Relaxed crystal structures

NdZr3Ta2 (P-3m1), relaxed in r2SCAN:
{"group": "P-3m1", "cell": {"a": 3.149, "c": 15.913}, "sites": [["Nd", "1a", 0, 0, 0], ["Zr", "1b", 0, 0, 0.5], ["Zr", "2d", "1/3", "2/3", 0.1914], ["Ta", "2d", "1/3", "2/3", 0.6558]]}

NdZr3Ta2 (P4/nmm), relaxed in r2SCAN:
{"group": "P4/nmm", "origin": 2, "cell": {"a": 3.319, "c": 25.388}, "sites": [["Ta", "2c", 0.25, 0.25, 0.0328], ["Ta", "2c", 0.25, 0.25, 0.9053], ["Zr", "2c", 0.25, 0.25, 0.1682], ["Zr", "2c", 0.25, 0.25, 0.7464], ["Zr", "2c", 0.25, 0.25, 0.3373], ["Nd", "2c", 0.25, 0.25, 0.5608]]}

NdZr3Ta2 (P4/nmm), relaxed in r2SCAN:
{"group": "P4/nmm", "origin": 2, "cell": {"a": 3.312, "c": 152.539}, "sites": [["Ta", "2c", 0.25, 0.25, 0.0054], ["Ta", "2c", 0.75, 0.75, 0.0162], ["Ta", "2c", 0.25, 0.25, 0.027], ["Ta", "2c", 0.75, 0.75, 0.0378], ["Ta", "2c", 0.25, 0.25, 0.0486], ["Ta", "2c", 0.75, 0.75, 0.0594], ["Ta", "2c", 0.25, 0.25, 0.0702], ["Ta", "2c", 0.75, 0.75, 0.0811], ["Ta", "2c", 0.25, 0.25, 0.0918], ["Ta", "2c", 0.75, 0.75, 0.1027], ["Ta", "2c", 0.25, 0.25, 0.1136], ["Ta", "2c", 0.75, 0.75, 0.1238], ["Zr", "2c", 0.25, 0.25, 0.1362], ["Zr", "2c", 0.75, 0.75, 0.1504], ["Zr", "2c", 0.25, 0.25, 0.1644], ["Zr", "2c", 0.75, 0.75, 0.1786], ["Zr", "2c", 0.25, 0.25, 0.1928], ["Zr", "2c", 0.75, 0.75, 0.207], ["Zr", "2c", 0.25, 0.25, 0.2212], ["Zr", "2c", 0.75, 0.75, 0.2354], ["Zr", "2c", 0.25, 0.25, 0.2496], ["Zr", "2c", 0.75, 0.75, 0.2638], ["Zr", "2c", 0.25, 0.25, 0.278], ["Zr", "2c", 0.75, 0.75, 0.2922], ["Zr", "2c", 0.25, 0.25, 0.3063], ["Zr", "2c", 0.75, 0.75, 0.3205], ["Zr", "2c", 0.25, 0.25, 0.3347], ["Zr", "2c", 0.75, 0.75, 0.3489], ["Zr", "2c", 0.25, 0.25, 0.3632], ["Zr", "2c", 0.75, 0.75, 0.3772], ["Nd", "2c", 0.25, 0.25, 0.3943], ["Nd", "2c", 0.75, 0.75, 0.414], ["Nd", "2c", 0.25, 0.25, 0.433], ["Nd", "2c", 0.75, 0.75, 0.4521], ["Nd", "2c", 0.25, 0.25, 0.4713], ["Nd", "2c", 0.75, 0.75, 0.4904]]}

NdZr3Ta2 (Cmcm), relaxed in r2SCAN:
{"group": "Cmcm", "cell": {"a": 4.926, "b": 206.783, "c": 3.256}, "sites": [["Ta", "4c", 0, 0.0056, 0.25], ["Ta", "4c", 0.5, 0.0056, 0.75], ["Ta", "4c", 0, 0.0167, 0.75], ["Ta", "4c", 0.5, 0.0167, 0.25], ["Ta", "4c", 0, 0.0278, 0.25], ["Ta", "4c", 0.5, 0.0278, 0.75], ["Ta", "4c", 0, 0.0389, 0.75], ["Ta", "4c", 0.5, 0.0389, 0.25], ["Ta", "4c", 0, 0.0499, 0.25], ["Ta", "4c", 0.5, 0.0501, 0.75], ["Ta", "4c", 0, 0.0605, 0.75], ["Ta", "4c", 0.5, 0.0616, 0.25], ["Zr", "4c", 0, 0.0717, 0.25], ["Zr", "4c", 0.5, 0.0755, 0.75], ["Zr", "4c", 0, 0.0847, 0.75], ["Zr", "4c", 0.5, 0.0907, 0.25], ["Zr", "4c", 0, 0.0983, 0.75], ["Zr", "4c", 0.5, 0.1052, 0.75], ["Zr", "4c", 0, 0.1122, 0.25], ["Zr", "4c", 0.5, 0.1193, 0.75], ["Zr", "4c", 0, 0.1263, 0.75], ["Zr", "4c", 0.5, 0.1333, 0.25], ["Zr", "4c", 0, 0.1404, 0.75], ["Zr", "4c", 0.5, 0.1474, 0.75], ["Zr", "4c", 0, 0.1545, 0.25], ["Zr", "4c", 0.5, 0.1615, 0.75], ["Zr", "4c", 0, 0.1685, 0.75], ["Zr", "4c", 0.5, 0.1757, 0.25], ["Zr", "4c", 0, 0.1826, 0.75], ["Zr", "4c", 0.5, 0.1895, 0.75], ["Nd", "4c", 0, 0.1976, 0.25], ["Nd", "4c", 0.5, 0.2071, 0.75], ["Nd", "4c", 0, 0.2167, 0.25], ["Nd", "4c", 0.5, 0.2263, 0.75], ["Nd", "4c", 0, 0.2359, 0.25], ["Nd", "4c", 0.5, 0.2453, 0.75]]}

NdZr3Ta2 (P21/m), relaxed in r2SCAN:
{"group": "P2_1/m", "cell": {"a": 7.506, "b": 3.319, "c": 68.035, "beta": 87.69}, "sites": [["Ta", "2e", 0.1475, 0.25, 0.0055], ["Ta", "2e", 0.4444, 0.75, 0.016], ["Ta", "2e", 0.7411, 0.25, 0.0268], ["Ta", "2e", 0.037, 0.75, 0.0379], ["Ta", "2e", 0.3314, 0.25, 0.0484], ["Ta", "2e", 0.6281, 0.75, 0.059], ["Ta", "2e", 0.9262, 0.25, 0.07], ["Ta", "2e", 0.2161, 0.75, 0.0812], ["Ta", "2e", 0.5181, 0.25, 0.0908], ["Ta", "2e", 0.8197, 0.75, 0.1018], ["Ta", "2e", 0.1009, 0.25, 0.1151], ["Ta", "2e", 0.4029, 0.75, 0.1207], ["Zr", "2e", 0.711, 0.25, 0.1361], ["Zr", "2e", 0.3312, 0.25, 0.1539], ["Zr", "2e", 1.0001, 0.75, 0.1567], ["Zr", "2e", 0.6263, 0.75, 0.1763], ["Zr", "2e", 0.2966, 0.25, 0.196], ["Zr", "2e", 0.8961, 0.25, 0.2012], ["Zr", "2e", 0.5735, 0.75, 0.2219], ["Zr", "2e", 0.1455, 0.75, 0.2317], ["Zr", "2e", 0.8238, 0.25, 0.2497], ["Zr", "2e", 0.4134, 0.25, 0.2588], ["Zr", "2e", 0.0903, 0.75, 0.2776], ["Zr", "2e", 0.6696, 0.75, 0.2867], ["Zr", "2e", 0.3483, 0.25, 0.3061], ["Zr", "2e", 0.9365, 0.25, 0.3144], ["Zr", "2e", 0.613, 0.75, 0.3331], ["Zr", "2e", 0.1872, 0.75, 0.3429], ["Zr", "2e", 0.8643, 0.25, 0.3616], ["Zr", "2e", 0.4572, 0.25, 0.3681], ["Nd", "2e", 0.1426, 0.75, 0.3958], ["Nd", "2e", 0.6822, 0.75, 0.4018], ["Nd", "2e", 0.3777, 0.25, 0.4387], ["Nd", "2e", 0.9072, 0.25, 0.4414], ["Nd", "2e", 0.1393, 0.75, 0.4806], ["Nd", "2e", 0.6252, 0.75, 0.4787]]}

NdZr3Ta2 (Pm), no spin, relaxed in r2SCAN:
{"group": "Pm", "cell": {"a": 7.478, "b": 3.315, "c": 74.088, "beta": 90.88}, "sites": [["Ta", "1a", 0.15, 0, 0.005], ["Ta", "1b", 0.4516, 0.5, 0.0148], ["Ta", "1a", 0.7527, 0, 0.0247], ["Ta", "1b", 0.0544, 0.5, 0.035], ["Ta", "1a", 0.3542, 0, 0.0445], ["Ta", "1b", 0.6563, 0.5, 0.0543], ["Ta", "1a", 0.9608, 0, 0.0645], ["Ta", "1b", 0.2567, 0.5, 0.0747], ["Ta", "1a", 0.5624, 0, 0.0836], ["Ta", "1b", 0.8701, 0.5, 0.0937], ["Ta", "1a", 0.1586, 0, 0.1059], ["Ta", "1b", 0.4635, 0.5, 0.1112], ["Ta", "1b", 0.849, 0.5, 0.995], ["Ta", "1a", 0.5469, 0, 0.9852], ["Ta", "1b", 0.2456, 0.5, 0.9752], ["Ta", "1a", 0.9438, 0, 0.9655], ["Ta", "1b", 0.6427, 0.5, 0.9553], ["Ta", "1a", 0.3422, 0, 0.9453], ["Ta", "1b", 0.0398, 0.5, 0.936], ["Ta", "1a", 0.7361, 0, 0.9257], ["Ta", "1b", 0.435, 0.5, 0.9155], ["Ta", "1a", 0.1325, 0, 0.9063], ["Ta", "1b", 0.8288, 0.5, 0.8962], ["Ta", "1a", 0.5319, 0, 0.8856], ["Ta", "1b", 0.2335, 0.5, 0.8778], ["Ta", "1a", 0.9368, 0, 0.8688], ["Zr", "1a", 0.7796, 0, 0.1252], ["Zr", "1a", 0.4093, 0, 0.1417], ["Zr", "1b", 0.0794, 0.5, 0.1442], ["Zr", "1b", 0.7162, 0.5, 0.1623], ["Zr", "1a", 0.3966, 0, 0.1804], ["Zr", "1a", 0.998, 0, 0.1853], ["Zr", "1b", 0.6862, 0.5, 0.2043], ["Zr", "1b", 0.2635, 0.5, 0.2133], ["Zr", "1a", 0.951, 0, 0.2299], ["Zr", "1a", 0.5442, 0, 0.2383], ["Zr", "1b", 0.2307, 0.5, 0.2556], ["Zr", "1b", 0.8159, 0.5, 0.2639], ["Zr", "1a", 0.5048, 0, 0.2815], ["Zr", "1a", 0.0924, 0, 0.2894], ["Zr", "1b", 0.7808, 0.5, 0.307], ["Zr", "1b", 0.3673, 0.5, 0.3152], ["Zr", "1a", 0.056, 0, 0.3327], ["Zr", "1a", 0.643, 0, 0.3408], ["Zr", "1b", 0.3314, 0.5, 0.3583], ["Zr", "1b", 0.918, 0.5, 0.3664], ["Zr", "1a", 0.6065, 0, 0.384], ["Zr", "1a", 0.1932, 0, 0.3921], ["Zr", "1b", 0.8816, 0.5, 0.4096], ["Zr", "1b", 0.4683, 0.5, 0.4177], ["Zr", "1a", 0.1567, 0, 0.4352], ["Zr", "1a", 0.7437, 0, 0.4433], ["Zr", "1b", 0.4323, 0.5, 0.4608], ["Zr", "1b", 1.0187, 0.5, 0.469], ["Zr", "1a", 0.7072, 0, 0.4865], ["Zr", "1a", 0.2943, 0, 0.4946], ["Zr", "1b", 0.9833, 0.5, 0.5121], ["Zr", "1b", 0.569, 0.5, 0.5203], ["Zr", "1a", 0.2572, 0, 0.5379], ["Zr", "1a", 0.8462, 0, 0.5459], ["Zr", "1b", 0.5329, 0.5, 0.5631], ["Zr", "1b", 0.1171, 0.5, 0.5716], ["Zr", "1a", 0.8016, 0, 0.5894], ["Zr", "1a", 0.3958, 0, 0.5959], ["Zr", "1b", 0.6459, 0.5, 0.6219], ["Nd", "1b", 0.0869, 0.5, 0.6198], ["Nd", "1a", 0.3915, 0, 0.6538], ["Nd", "1a", 0.8491, 0, 0.6564], ["Nd", "1b", 0.1348, 0.5, 0.6912], ["Nd", "1b", 0.6203, 0.5, 0.6935], ["Nd", "1a", 0.373, 0, 0.7296], ["Nd", "1a", 0.8889, 0, 0.7288], ["Nd", "1b", 0.1299, 0.5, 0.7673], ["Nd", "1b", 0.6423, 0.5, 0.7656], ["Nd", "1a", 0.398, 0, 0.8016], ["Nd", "1a", 0.8756, 0, 0.8046], ["Nd", "1b", 0.1686, 0.5, 0.8375], ["Nd", "1b", 0.6439, 0.5, 0.8466]]}

NdZr3Ta2 (C2/m), relaxed in r2SCAN:
{"group": "C2/m", "cell": {"a": 11.279, "b": 3.327, "c": 74.428, "beta": 88.32}, "sites": [["Ta", "4i", 0.3471, 0, 0.0068], ["Ta", "4i", 0.0426, 0, 0.0198], ["Ta", "4i", 0.7373, 0, 0.0333], ["Ta", "4i", 0.4327, 0, 0.0467], ["Ta", "4i", 0.1284, 0, 0.0598], ["Ta", "4i", 0.8239, 0, 0.0735], ["Ta", "4i", 0.519, 0, 0.0867], ["Ta", "4i", 0.2179, 0, 0.1001], ["Ta", "4i", 0.9094, 0, 0.114], ["Ta", "4i", 0.6045, 0, 0.1247], ["Zr", "4i", 0.2915, 0, 0.1439], ["Zr", "4i", 1.012, 0, 0.1542], ["Zr", "4i", 0.6719, 0, 0.1792], ["Zr", "4i", 0.3938, 0, 0.1865], ["Zr", "4i", 0.0527, 0, 0.2127], ["Zr", "4i", 0.7782, 0, 0.2196], ["Zr", "4i", 0.433, 0, 0.2464], ["Zr", "4i", 0.16, 0, 0.2528], ["Zr", "4i", 0.8142, 0, 0.2798], ["Zr", "4i", 0.5413, 0, 0.2861], ["Zr", "4i", 0.196, 0, 0.3133], ["Zr", "4i", 0.9226, 0, 0.3195], ["Zr", "4i", 0.5786, 0, 0.3463], ["Zr", "4i", 0.307, 0, 0.3531], ["Zr", "4i", 0.9632, 0, 0.3789], ["Nd", "4i", 0.6986, 0, 0.3922], ["Nd", "4i", 0.4343, 0, 0.4192], ["Nd", "4i", 0.1675, 0, 0.4425], ["Nd", "4i", 0.8999, 0, 0.4658], ["Nd", "4i", 0.6341, 0, 0.488]]}

NdZr3Ta2 (Cmcm), relaxed in r2SCAN:
{"group": "Cmcm", "cell": {"a": 4.961, "b": 203.156, "c": 3.308}, "sites": [["Ta", "4c", 0, 0.0056, 0.25], ["Ta", "4c", 0.5, 0.0056, 0.75], ["Ta", "4c", 0, 0.0167, 0.75], ["Ta", "4c", 0.5, 0.0167, 0.25], ["Ta", "4c", 0, 0.0278, 0.25], ["Ta", "4c", 0.5, 0.0279, 0.75], ["Ta", "4c", 0, 0.039, 0.75], ["Ta", "4c", 0.5, 0.039, 0.25], ["Ta", "4c", 0, 0.0501, 0.25], ["Ta", "4c", 0.5, 0.0502, 0.75], ["Ta", "4c", 0, 0.0607, 0.75], ["Ta", "4c", 0.5, 0.0616, 0.25], ["Zr", "4c", 0, 0.0722, 0.25], ["Zr", "4c", 0.5, 0.075, 0.75], ["Zr", "4c", 0, 0.0855, 0.75], ["Zr", "4c", 0.5, 0.0893, 0.25], ["Zr", "4c", 0, 0.0991, 0.25], ["Zr", "4c", 0.5, 0.1034, 0.75], ["Zr", "4c", 0, 0.1129, 0.75], ["Zr", "4c", 0.5, 0.1174, 0.25], ["Zr", "4c", 0, 0.1268, 0.25], ["Zr", "4c", 0.5, 0.1315, 0.75], ["Zr", "4c", 0, 0.1406, 0.75], ["Zr", "4c", 0.5, 0.1456, 0.25], ["Zr", "4c", 0, 0.1544, 0.25], ["Zr", "4c", 0.5, 0.1598, 0.75], ["Zr", "4c", 0, 0.168, 0.75], ["Zr", "4c", 0.5, 0.1749, 0.25], ["Zr", "4c", 0, 0.182, 0.75], ["Zr", "4c", 0.5, 0.189, 0.75], ["Nd", "4c", 0, 0.1971, 0.25], ["Nd", "4c", 0.5, 0.2067, 0.75], ["Nd", "4c", 0, 0.2165, 0.25], ["Nd", "4c", 0.5, 0.2261, 0.75], ["Nd", "4c", 0, 0.2358, 0.25], ["Nd", "4c", 0.5, 0.2452, 0.75]]}

NdZr3Ta2 (P4/mmm), relaxed in r2SCAN:
{"group": "P4/mmm", "cell": {"a": 3.359, "c": 12.427}, "sites": [["Nd", "1a", 0, 0, 0], ["Zr", "2h", 0.5, 0.5, 0.2163], ["Ta", "2g", 0, 0, 0.3584], ["Zr", "1d", 0.5, 0.5, 0.5]]}

NdZr3Ta2 (Pmm2), relaxed in r2SCAN:
{"group": "Pmm2", "cell": {"a": 3.329, "b": 4.96, "c": 109.532}, "sites": [["Ta", "1c", 0.5, 0, 0], ["Ta", "1b", 0, 0.5, -0.0001], ["Ta", "1a", 0, 0, 0.0205], ["Ta", "1d", 0.5, 0.5, 0.0205], ["Ta", "1c", 0.5, 0, 0.0411], ["Ta", "1b", 0, 0.5, 0.0411], ["Ta", "1a", 0, 0, 0.0617], ["Ta", "1d", 0.5, 0.5, 0.0617], ["Ta", "1c", 0.5, 0, 0.0823], ["Ta", "1b", 0, 0.5, 0.0822], ["Ta", "1a", 0, 0, 0.1028], ["Ta", "1d", 0.5, 0.5, 0.103], ["Ta", "1c", 0.5, 0, 0.1225], ["Ta", "1b", 0, 0.5, 0.1241], ["Ta", "1a", 0, 0, 0.9794], ["Ta", "1d", 0.5, 0.5, 0.9794], ["Ta", "1c", 0.5, 0, 0.9588], ["Ta", "1b", 0, 0.5, 0.9588], ["Ta", "1a", 0, 0, 0.9382], ["Ta", "1d", 0.5, 0.5, 0.9383], ["Ta", "1c", 0.5, 0, 0.9177], ["Ta", "1b", 0, 0.5, 0.9176], ["Ta", "1a", 0, 0, 0.8969], ["Ta", "1d", 0.5, 0.5, 0.8972], ["Ta", "1c", 0.5, 0, 0.8758], ["Ta", "1b", 0, 0.5, 0.8775], ["Zr", "1a", 0, 0, 0.1437], ["Zr", "1d", 0.5, 0.5, 0.1487], ["Zr", "1c", 0.5, 0, 0.1684], ["Zr", "1b", 0, 0.5, 0.1751], ["Zr", "1a", 0, 0, 0.1935], ["Zr", "1d", 0.5, 0.5, 0.2011], ["Zr", "1c", 0.5, 0, 0.2189], ["Zr", "1b", 0, 0.5, 0.2269], ["Zr", "1a", 0, 0, 0.2446], ["Zr", "1d", 0.5, 0.5, 0.2527], ["Zr", "1c", 0.5, 0, 0.2702], ["Zr", "1b", 0, 0.5, 0.2785], ["Zr", "1a", 0, 0, 0.2959], ["Zr", "1d", 0.5, 0.5, 0.3042], ["Zr", "1c", 0.5, 0, 0.3216], ["Zr", "1b", 0, 0.5, 0.3301], ["Zr", "1a", 0, 0, 0.3473], ["Zr", "1d", 0.5, 0.5, 0.3559], ["Zr", "1c", 0.5, 0, 0.3722], ["Zr", "1d", 0.5, 0.5, 0.8562], ["Zr", "1a", 0, 0, 0.8512], ["Zr", "1b", 0, 0.5, 0.8316], ["Zr", "1c", 0.5, 0, 0.8248], ["Zr", "1d", 0.5, 0.5, 0.8064], ["Zr", "1a", 0, 0, 0.7988], ["Zr", "1b", 0, 0.5, 0.781], ["Zr", "1c", 0.5, 0, 0.773], ["Zr", "1d", 0.5, 0.5, 0.7554], ["Zr", "1a", 0, 0, 0.7472], ["Zr", "1b", 0, 0.5, 0.7297], ["Zr", "1c", 0.5, 0, 0.7215], ["Zr", "1d", 0.5, 0.5, 0.704], ["Zr", "1a", 0, 0, 0.6956], ["Zr", "1b", 0, 0.5, 0.6784], ["Zr", "1c", 0.5, 0, 0.6697], ["Zr", "1d", 0.5, 0.5, 0.6529], ["Zr", "1a", 0, 0, 0.6436], ["Zr", "1b", 0, 0.5, 0.6275], ["Zr", "1c", 0.5, 0, 0.617], ["Nd", "1b", 0, 0.5, 0.3849], ["Nd", "1c", 0.5, 0, 0.4043], ["Nd", "1b", 0, 0.5, 0.4223], ["Nd", "1c", 0.5, 0, 0.4398], ["Nd", "1b", 0, 0.5, 0.4575], ["Nd", "1c", 0.5, 0, 0.4753], ["Nd", "1b", 0, 0.5, 0.493], ["Nd", "1c", 0.5, 0, 0.5107], ["Nd", "1b", 0, 0.5, 0.5284], ["Nd", "1c", 0.5, 0, 0.5464], ["Nd", "1b", 0, 0.5, 0.5636], ["Nd", "1c", 0.5, 0, 0.5815], ["Nd", "1b", 0, 0.5, 0.5994]]}

NdZr3Ta2 (P21/c), relaxed in r2SCAN:
{"group": "P2_1/c", "cell": {"a": 77.537, "b": 3.315, "c": 6.555, "beta": 90.87}, "sites": [["Nd", "4e", 0.0199, 0.0465, 0.3542], ["Nd", "4e", 0.059, 0.5564, 0.5691], ["Nd", "4e", 0.1, 0.1412, 0.8003], ["Zr", "4e", 0.134, 0.7387, 0.0573], ["Zr", "4e", 0.1618, 0.2474, 0.3147], ["Zr", "4e", 0.19, 0.7516, 0.5698], ["Zr", "4e", 0.2182, 0.2515, 0.3248], ["Zr", "4e", 0.2464, 0.7483, 0.5797], ["Zr", "4e", 0.2745, 0.2496, 0.8346], ["Zr", "4e", 0.3027, 0.7501, 0.0897], ["Zr", "4e", 0.3306, 0.2501, 0.3448], ["Zr", "4e", 0.3587, 0.75, 0.5998], ["Ta", "4e", 0.3832, 0.25, 0.3542], ["Ta", "4e", 0.4035, 0.75, 0.1078], ["Ta", "4e", 0.425, 0.25, 0.3616], ["Ta", "4e", 0.4466, 0.75, 0.1155], ["Ta", "4e", 0.4678, 0.25, 0.3693], ["Ta", "4e", 0.4892, 0.75, 0.1231]]}
